Relaxed structures from a DFT study of the bcc Mo(110) / B20 RhSi(001) junction

They can include metastable forms and reference structures, such as a clean host or a free molecule. Learned potentials proposed many of the starting structures, and made any amorphous part.

The stack (30 Mo, 20 Rh and 20 Si atoms), relaxed in r2SCAN under constraints:
70
Lattice="4.5694 0 0 0 9.409 0 0 0 35" pbc="T T F"
Mo 2.285 0 6.5
Mo 0 1.568 6.5
Mo 2.285 3.136 6.5
Mo 0 4.705 6.5
Mo 2.285 6.273 6.5
Mo 0 7.841 6.5
Mo 0 0 8.704
Mo 2.285 1.568 8.704
Mo 0 3.136 8.704
Mo 2.285 4.705 8.704
Mo 0 6.273 8.704
Mo 2.285 7.841 8.704
Mo 4.558 1.566 10.914
Mo 2.274 3.137 10.917
Mo 4.569 4.705 10.906
Mo 2.295 6.271 10.916
Mo 0.003 7.845 10.92
Mo 2.281 9.407 10.911
Mo 0.003 0.005 13.12
Mo 2.254 1.581 13.124
Mo 4.539 3.116 13.126
Mo 2.271 4.704 13.109
Mo 0.029 6.29 13.119
Mo 2.301 7.821 13.129
Mo 4.522 4.689 15.125
Mo 2.314 9.398 15.15
Mo 4.491 1.603 15.322
Mo 2.341 6.285 15.325
Mo 2.224 3.102 15.456
Mo 0.037 7.804 15.458
Rh 1.153 0.542 17.431
Si 3.356 4.434 17.412
Rh 1.092 5.312 17.417
Si 3.437 9.089 17.426
Si 1.072 2.942 17.916
Si 1.15 7.652 18.008
Rh 3.36 2.06 18.199
Rh 3.364 6.766 18.262
Rh 4.303 4.375 19.694
Rh 4.315 9.115 19.716
Si 2.023 0.615 19.776
Si 2.005 5.289 19.755
Si 4.283 2.064 20.545
Rh 2.025 2.96 20.644
Si 4.291 6.769 20.563
Rh 2.027 7.677 20.651
Rh 1.121 0.61 22.081
Si 3.426 4.409 22.096
Rh 1.118 5.304 22.067
Si 3.426 9.12 22.101
Si 1.144 2.942 22.95
Si 1.145 7.646 22.95
Rh 3.409 2.049 22.994
Rh 3.409 6.746 22.99
Rh 4.281 4.397 24.427
Rh 4.281 9.101 24.427
Si 1.974 0.585 24.466
Si 1.974 5.289 24.466
Si 4.259 2.058 25.323
Si 4.259 6.762 25.323
Rh 1.996 2.951 25.362
Rh 1.996 7.655 25.362
Rh 1.102 0.599 26.794
Si 3.408 4.41 26.833
Rh 1.102 5.303 26.794
Si 3.408 9.115 26.833
Rh 3.386 2.044 27.729
Si 1.124 2.937 27.69
Rh 3.386 6.749 27.729
Si 1.124 7.642 27.69

The stack (30 Mo, 20 Rh and 20 Si atoms), relaxed in r2SCAN under constraints:
70
Lattice="4.5694 0 0 0 9.409 0 0 0 35" pbc="T T F"
Mo 2.285 0 6.5
Mo 0 1.568 6.5
Mo 2.285 3.136 6.5
Mo 0 4.705 6.5
Mo 2.285 6.273 6.5
Mo 0 7.841 6.5
Mo 0 0 8.704
Mo 2.285 1.568 8.704
Mo 0 3.136 8.704
Mo 2.285 4.705 8.704
Mo 0 6.273 8.704
Mo 2.285 7.841 8.704
Mo 2.279 -0.001 10.906
Mo 0.005 1.566 10.918
Mo 2.291 3.137 10.914
Mo 4.568 4.705 10.911
Mo 2.276 6.268 10.918
Mo 4.553 7.842 10.916
Mo 2.303 1.587 13.129
Mo 0.02 3.12 13.125
Mo 2.269 4.697 13.118
Mo 4.541 6.29 13.125
Mo 2.243 7.821 13.119
Mo 0 9.407 13.11
Mo 2.31 0.012 15.126
Mo 4.519 4.714 15.146
Mo 2.35 3.1 15.32
Mo 4.495 7.823 15.322
Mo 0.04 1.599 15.468
Mo 2.226 6.308 15.453
Si 3.457 0.257 17.416
Rh 1.086 4.122 17.424
Si 3.369 4.995 17.421
Rh 1.155 8.79 17.416
Si 1.153 1.737 17.964
Si 1.088 6.437 17.964
Rh 3.437 2.626 18.212
Rh 3.449 7.324 18.253
Rh 2.501 0.302 19.699
Rh 2.478 4.984 19.708
Si 0.206 4.077 19.772
Si 0.228 8.797 19.753
Si 2.512 2.622 20.548
Rh 0.204 1.725 20.637
Si 2.504 7.323 20.557
Rh 0.197 6.416 20.653
Si 3.366 0.278 22.095
Rh 1.1 4.078 22.078
Si 3.363 4.979 22.099
Rh 1.102 8.792 22.067
Si 1.073 1.746 22.947
Si 1.072 6.453 22.948
Rh 3.379 2.64 22.989
Rh 3.377 7.352 22.989
Rh 2.499 0.296 24.424
Rh 2.499 5.001 24.424
Si 0.237 4.108 24.463
Si 0.237 8.812 24.463
Si 2.521 2.635 25.32
Si 2.521 7.339 25.32
Rh 0.215 1.742 25.359
Rh 0.215 6.446 25.359
Si 3.372 0.283 26.83
Rh 1.109 4.094 26.791
Si 3.372 4.987 26.83
Rh 1.109 8.799 26.791
Si 1.087 1.756 27.687
Rh 3.394 2.648 27.726
Si 1.087 6.46 27.687
Rh 3.394 7.353 27.726

The stack (30 Mo, 20 Rh and 20 Si atoms), relaxed in r2SCAN under constraints:
70
Lattice="4.5694 0 0 0 9.409 0 0 0 35" pbc="T T F"
Mo 2.285 0 6.5
Mo 0 1.568 6.5
Mo 2.285 3.136 6.5
Mo 0 4.705 6.5
Mo 2.285 6.273 6.5
Mo 0 7.841 6.5
Mo 0 0 8.704
Mo 2.285 1.568 8.704
Mo 0 3.136 8.704
Mo 2.285 4.705 8.704
Mo 0 6.273 8.704
Mo 2.285 7.841 8.704
Mo 2.283 0.004 10.917
Mo 0.005 1.566 10.909
Mo 2.297 3.134 10.914
Mo 0.01 4.707 10.917
Mo 2.286 6.274 10.907
Mo 4.562 7.84 10.914
Mo 2.285 1.573 13.115
Mo 0.033 3.152 13.125
Mo 2.311 4.682 13.125
Mo 0.006 6.28 13.113
Mo 2.26 7.854 13.12
Mo 4.557 9.391 13.123
Mo 4.545 1.554 15.145
Mo 2.322 6.243 15.141
Mo 2.358 3.163 15.318
Mo 4.515 7.86 15.318
Mo 0.043 4.673 15.445
Mo 2.264 9.375 15.45
Si 3.401 1.315 17.412
Rh 1.116 2.189 17.438
Si 3.51 6.069 17.408
Rh 1.198 6.945 17.424
Si 1.234 4.581 17.875
Si 1.144 9.286 17.936
Rh 3.497 3.698 18.222
Rh 3.501 8.395 18.276
Rh 2.433 1.273 19.703
Rh 2.446 5.956 19.696
Si 0.192 2.226 19.828
Si 0.206 6.909 19.815
Si 2.435 3.617 20.509
Si 2.432 8.314 20.528
Rh 0.203 4.538 20.708
Rh 0.205 9.246 20.714
Rh 3.782 2.171 22.104
Si 1.547 5.977 22.149
Rh 3.79 6.87 22.104
Si 1.537 1.277 22.157
Rh 1.518 3.596 23.046
Si 3.823 4.5 22.993
Rh 1.523 8.299 23.042
Si 3.823 9.204 22.994
Rh 2.4 1.26 24.471
Si 0.094 2.152 24.51
Rh 2.4 5.964 24.471
Si 0.094 6.857 24.51
Si 2.378 3.626 25.367
Rh 0.116 4.518 25.406
Si 2.378 8.33 25.367
Rh 0.116 9.223 25.406
Rh 3.791 2.166 26.838
Rh 3.791 6.871 26.838
Si 1.528 1.273 26.877
Si 1.528 5.978 26.877
Si 3.813 4.505 27.735
Si 3.813 9.209 27.735
Rh 1.506 3.612 27.774
Rh 1.506 8.316 27.774

The stack (30 Mo, 20 Rh and 20 Si atoms), relaxed in r2SCAN under constraints:
70
Lattice="4.5694 0 0 0 9.409 0 0 0 35" pbc="T T F"
Mo 2.285 0 6.5
Mo 0 1.568 6.5
Mo 2.285 3.136 6.5
Mo 0 4.705 6.5
Mo 2.285 6.273 6.5
Mo 0 7.841 6.5
Mo 0 0 8.704
Mo 2.285 1.568 8.704
Mo 0 3.136 8.704
Mo 2.285 4.705 8.704
Mo 0 6.273 8.704
Mo 2.285 7.841 8.704
Mo 2.291 0.005 10.914
Mo 4.562 1.576 10.911
Mo 2.273 3.137 10.935
Mo 4.561 4.699 10.912
Mo 2.287 6.266 10.92
Mo 0.008 7.841 10.896
Mo 0.029 0.003 13.104
Mo 2.275 1.58 13.146
Mo 4.537 3.138 13.135
Mo 0.015 6.267 13.116
Mo 2.322 7.842 13.074
Mo 2.265 4.694 13.151
Mo 4.552 1.528 15.241
Mo 0.085 7.872 15.173
Mo 4.529 4.723 15.25
Mo 2.34 9.342 15.324
Mo 2.316 6.313 15.357
Mo 2.219 3.142 15.466
Si 4.351 3.068 17.281
Si 3.481 7.655 17.331
Si 1.307 1.018 17.376
Si 1.256 5.127 17.38
Rh 1.255 8.057 17.847
Rh 3.598 0.581 17.921
Rh 3.501 5.401 17.957
Rh 2.127 3.008 18.39
Rh 1.2 5.552 19.756
Rh 1.154 0.814 19.866
Si 3.488 1.751 20.018
Si 3.523 6.447 20.037
Si 1.142 7.878 20.433
Si 1.129 3.17 20.639
Rh 3.479 4.081 20.844
Rh 3.465 8.747 20.789
Rh 2.503 1.682 22.226
Rh 2.47 6.433 22.202
Si 0.251 0.782 22.262
Si 0.25 5.53 22.258
Rh 0.238 3.129 23.147
Si 2.53 4.043 23.105
Si 2.522 8.74 23.09
Rh 0.21 7.839 23.168
Rh 1.103 0.798 24.583
Si 3.366 1.691 24.622
Rh 1.103 5.503 24.583
Si 3.366 6.396 24.622
Si 1.081 3.164 25.479
Rh 3.388 4.057 25.518
Si 1.081 7.869 25.479
Rh 3.388 8.761 25.518
Si 0.231 0.812 26.99
Rh 2.494 1.705 26.951
Si 0.231 5.516 26.99
Rh 2.494 6.409 26.951
Si 2.515 4.043 27.847
Si 2.515 8.748 27.847
Rh 0.209 3.15 27.886
Rh 0.209 7.855 27.886

The stack (30 Mo, 20 Rh and 20 Si atoms), relaxed in r2SCAN under constraints:
70
Lattice="4.5694 0 0 0 9.409 0 0 0 35" pbc="T T F"
Mo 2.285 0 6.5
Mo 0 1.568 6.5
Mo 2.285 3.136 6.5
Mo 0 4.705 6.5
Mo 2.285 6.273 6.5
Mo 0 7.841 6.5
Mo 0 0 8.704
Mo 2.285 1.568 8.704
Mo 0 3.136 8.704
Mo 2.285 4.705 8.704
Mo 0 6.273 8.704
Mo 2.285 7.841 8.704
Mo 2.278 -0.001 10.92
Mo 4.562 1.567 10.906
Mo 2.285 3.133 10.912
Mo 0.004 4.706 10.911
Mo 2.29 6.278 10.919
Mo 4.568 7.839 10.909
Mo 2.255 1.553 13.105
Mo 0.008 3.146 13.115
Mo 2.301 4.71 13.098
Mo 0.018 6.256 13.131
Mo 2.269 7.857 13.121
Mo 4.544 9.398 13.133
Mo 4.511 1.548 15.23
Mo 2.294 3.108 15.209
Mo 2.311 6.303 15.237
Mo 4.537 7.833 15.262
Mo 0.028 4.682 15.398
Mo 2.207 0.043 15.57
Si 2.485 4.649 17.224
Si 1.016 2.513 17.33
Si 4.314 9.374 17.313
Si 1.058 6.788 17.363
Rh 3.307 2.163 17.825
Rh 3.367 7.072 17.884
Rh 0.131 4.62 18.312
Rh 1.879 9.218 18.388
Rh 0.981 2.145 19.735
Rh 1.082 6.842 19.795
Si 3.237 1.207 19.974
Si 3.336 5.896 19.969
Si 1.074 4.488 20.601
Si 1.028 9.174 20.644
Rh 3.294 3.592 20.793
Rh 3.314 8.281 20.811
Rh 4.252 1.257 22.184
Si 1.922 2.149 22.206
Rh 4.279 5.969 22.197
Si 1.951 6.857 22.256
Si 4.223 3.623 23.079
Rh 1.954 4.52 23.113
Si 4.224 8.333 23.093
Rh 1.951 9.238 23.122
Si 3.392 1.272 24.596
Rh 1.086 2.165 24.557
Si 3.392 5.977 24.596
Rh 1.086 6.869 24.557
Rh 3.37 3.611 25.492
Si 1.108 4.504 25.453
Rh 3.37 8.315 25.492
Si 1.108 9.208 25.453
Rh 4.264 1.258 26.924
Rh 4.264 5.963 26.924
Si 1.958 2.151 26.963
Si 1.958 6.856 26.963
Si 4.243 3.624 27.82
Si 4.243 8.329 27.82
Rh 1.98 4.517 27.859
Rh 1.98 9.222 27.859

The stack (30 Mo, 20 Rh and 20 Si atoms), relaxed in r2SCAN under constraints:
70
Lattice="4.5694 0 0 0 9.409 0 0 0 35" pbc="T T F"
Mo 2.285 0 6.5
Mo 0 1.568 6.5
Mo 2.285 3.136 6.5
Mo 0 4.705 6.5
Mo 2.285 6.273 6.5
Mo 0 7.841 6.5
Mo 0 0 8.704
Mo 2.285 1.568 8.704
Mo 0 3.136 8.704
Mo 2.285 4.705 8.704
Mo 0 6.273 8.704
Mo 2.285 7.841 8.704
Mo 2.278 0.007 10.933
Mo 4.561 1.568 10.918
Mo 2.289 3.128 10.925
Mo 0.011 4.704 10.9
Mo 2.29 6.274 10.907
Mo 4.568 7.85 10.906
Mo 4.54 0.001 13.143
Mo 0.017 3.136 13.133
Mo 2.319 4.697 13.089
Mo 0.026 6.268 13.077
Mo 2.275 7.858 13.12
Mo 2.252 1.56 13.153
Mo 4.504 1.541 15.248
Mo 2.332 6.225 15.215
Mo 4.553 7.792 15.223
Mo 0.076 4.771 15.274
Mo 2.331 3.175 15.353
Mo 2.186 0.015 15.583
Si 4.356 9.181 17.307
Si 1.057 2.198 17.368
Si 3.727 4.105 17.448
Si 1.266 6.992 17.355
Rh 3.586 6.487 17.684
Rh 3.312 1.863 17.887
Rh 1.488 4.578 18.008
Rh 1.959 8.953 18.433
Rh 0.943 1.923 19.77
Rh 0.913 6.658 19.832
Si 3.174 5.738 19.911
Si 3.207 0.978 20.053
Si 0.948 4.284 20.498
Rh 3.205 3.406 20.746
Si 0.951 8.949 20.673
Rh 3.22 8.047 20.88
Rh 4.17 1.059 22.215
Si 1.849 1.954 22.236
Rh 4.156 5.706 22.186
Si 1.816 6.616 22.243
Si 4.113 3.41 23.069
Rh 1.851 4.294 23.13
Si 4.128 8.107 23.117
Rh 1.852 9.029 23.144
Si 3.288 1.054 24.605
Rh 0.982 1.947 24.566
Si 3.288 5.759 24.605
Rh 0.982 6.651 24.566
Rh 3.266 3.393 25.501
Si 1.004 4.286 25.462
Rh 3.266 8.097 25.501
Si 1.004 8.99 25.462
Rh 4.16 1.04 26.933
Rh 4.16 5.745 26.933
Si 1.854 1.933 26.972
Si 1.854 6.638 26.972
Si 4.139 3.406 27.829
Si 4.139 8.111 27.829
Rh 1.876 4.299 27.868
Rh 1.876 9.004 27.868

The stack (30 Mo, 19 Rh and 19 Si atoms), relaxed in r2SCAN under constraints:
68
Lattice="4.5694 0 0 0 9.409 0 0 0 35" pbc="T T F"
Mo 2.285 0 6.5
Mo 0 1.568 6.5
Mo 2.285 3.136 6.5
Mo 0 4.705 6.5
Mo 2.285 6.273 6.5
Mo 0 7.841 6.5
Mo 0 0 8.704
Mo 2.285 1.568 8.704
Mo 0 3.136 8.704
Mo 2.285 4.705 8.704
Mo 0 6.273 8.704
Mo 2.285 7.841 8.704
Mo 4.568 1.563 10.909
Mo 2.279 3.13 10.909
Mo 0 4.706 10.903
Mo 2.29 6.273 10.934
Mo 0.002 7.838 10.909
Mo 2.278 9.399 10.92
Mo 4.556 0.009 13.14
Mo 2.281 1.55 13.108
Mo 4.556 3.126 13.096
Mo 2.29 4.711 13.108
Mo 0.012 6.274 13.128
Mo 2.29 7.818 13.137
Mo 2.24 3.137 15.204
Mo 0.007 4.681 15.249
Mo 4.565 1.635 15.29
Mo 0.006 7.849 15.294
Mo 2.244 9.315 15.319
Mo 2.348 6.191 15.508
Si 4.27 0.041 17.202
Si 0.226 6.233 17.179
Rh 2.425 1.481 17.398
Si 3.659 3.483 17.367
Rh 1.367 4.151 17.788
Rh 1.495 8.197 17.841
Rh 0.298 1.218 19.257
Si 2.666 5.301 19.382
Si 2.58 0.343 19.498
Rh 0.314 6.11 19.467
Si 0.314 3.66 20.037
Rh 2.542 2.77 20.195
Si 0.377 8.382 20.193
Rh 2.631 7.486 20.426
Rh 3.558 0.475 21.721
Si 1.243 1.356 21.742
Rh 3.556 5.096 21.715
Si 1.256 6.008 21.823
Si 3.504 2.804 22.569
Rh 1.255 3.678 22.648
Si 3.543 7.538 22.654
Rh 1.262 8.452 22.678
Si 2.686 0.461 24.129
Rh 0.379 1.354 24.09
Si 2.686 5.165 24.129
Rh 0.379 6.058 24.09
Rh 2.664 2.799 25.026
Si 0.401 3.692 24.986
Rh 2.664 7.504 25.026
Si 0.401 8.397 24.986
Rh 3.558 0.447 26.458
Si 1.251 1.34 26.497
Rh 3.558 5.151 26.458
Si 1.251 6.044 26.497
Si 3.536 2.813 27.354
Rh 1.273 3.706 27.393
Si 3.536 7.517 27.354
Rh 1.273 8.41 27.393

One of the parted halves (30 Mo atoms), relaxed in r2SCAN with the first 12 atoms held:
30
Lattice="4.5694 0 0 0 9.409 0 0 0 35" pbc="T T F"
Mo 2.285 0 6.5
Mo 0 1.568 6.5
Mo 2.285 3.136 6.5
Mo 0 4.705 6.5
Mo 2.285 6.273 6.5
Mo 0 7.841 6.5
Mo 0 0 8.704
Mo 2.285 1.568 8.704
Mo 0 3.136 8.704
Mo 2.285 4.705 8.704
Mo 0 6.273 8.704
Mo 2.285 7.841 8.704
Mo 2.284 0 10.914
Mo 0 1.569 10.914
Mo 2.284 3.136 10.914
Mo 0 4.705 10.914
Mo 2.284 6.272 10.914
Mo 0 7.842 10.914
Mo 4.568 0.001 13.142
Mo 2.284 1.568 13.142
Mo 4.569 3.137 13.142
Mo 2.284 4.705 13.142
Mo 4.569 6.273 13.142
Mo 2.284 7.841 13.142
Mo 2.284 0 15.222
Mo 4.568 1.569 15.221
Mo 2.284 3.137 15.221
Mo 0 4.706 15.222
Mo 2.284 6.273 15.221
Mo 4.569 7.842 15.221

One of the parted halves (20 Rh and 20 Si atoms), relaxed in r2SCAN with the first 16 atoms held:
40
Lattice="4.5694 0 0 0 9.409 0 0 0 35" pbc="T T F"
Rh 2.4 1.26 24.471
Si 0.094 2.152 24.51
Rh 2.4 5.964 24.471
Si 0.094 6.857 24.51
Si 2.378 3.626 25.367
Rh 0.116 4.518 25.406
Si 2.378 8.33 25.367
Rh 0.116 9.223 25.406
Rh 3.791 2.166 26.838
Rh 3.791 6.871 26.838
Si 1.528 1.273 26.877
Si 1.528 5.978 26.877
Si 3.813 4.505 27.735
Si 3.813 9.209 27.735
Rh 1.506 3.612 27.774
Rh 1.506 8.316 27.774
Si 1.467 1.297 17.543
Rh 3.799 2.095 17.496
Si 1.468 6.001 17.543
Rh 3.799 6.8 17.496
Si 3.828 4.472 18.151
Si 3.828 9.176 18.151
Rh 1.518 3.648 18.338
Rh 1.518 8.352 18.338
Rh 2.395 1.262 19.794
Si 0.096 2.159 19.766
Rh 2.395 5.966 19.795
Si 0.096 6.863 19.766
Si 2.386 3.626 20.627
Si 2.386 8.331 20.627
Rh 0.111 4.524 20.672
Rh 0.112 9.229 20.672
Si 1.543 1.276 22.146
Rh 3.819 2.166 22.13
Si 1.543 5.981 22.146
Rh 3.819 6.87 22.13
Rh 1.529 3.621 23.028
Si 3.834 4.51 22.997
Rh 1.529 8.326 23.028
Si 3.834 9.214 22.997
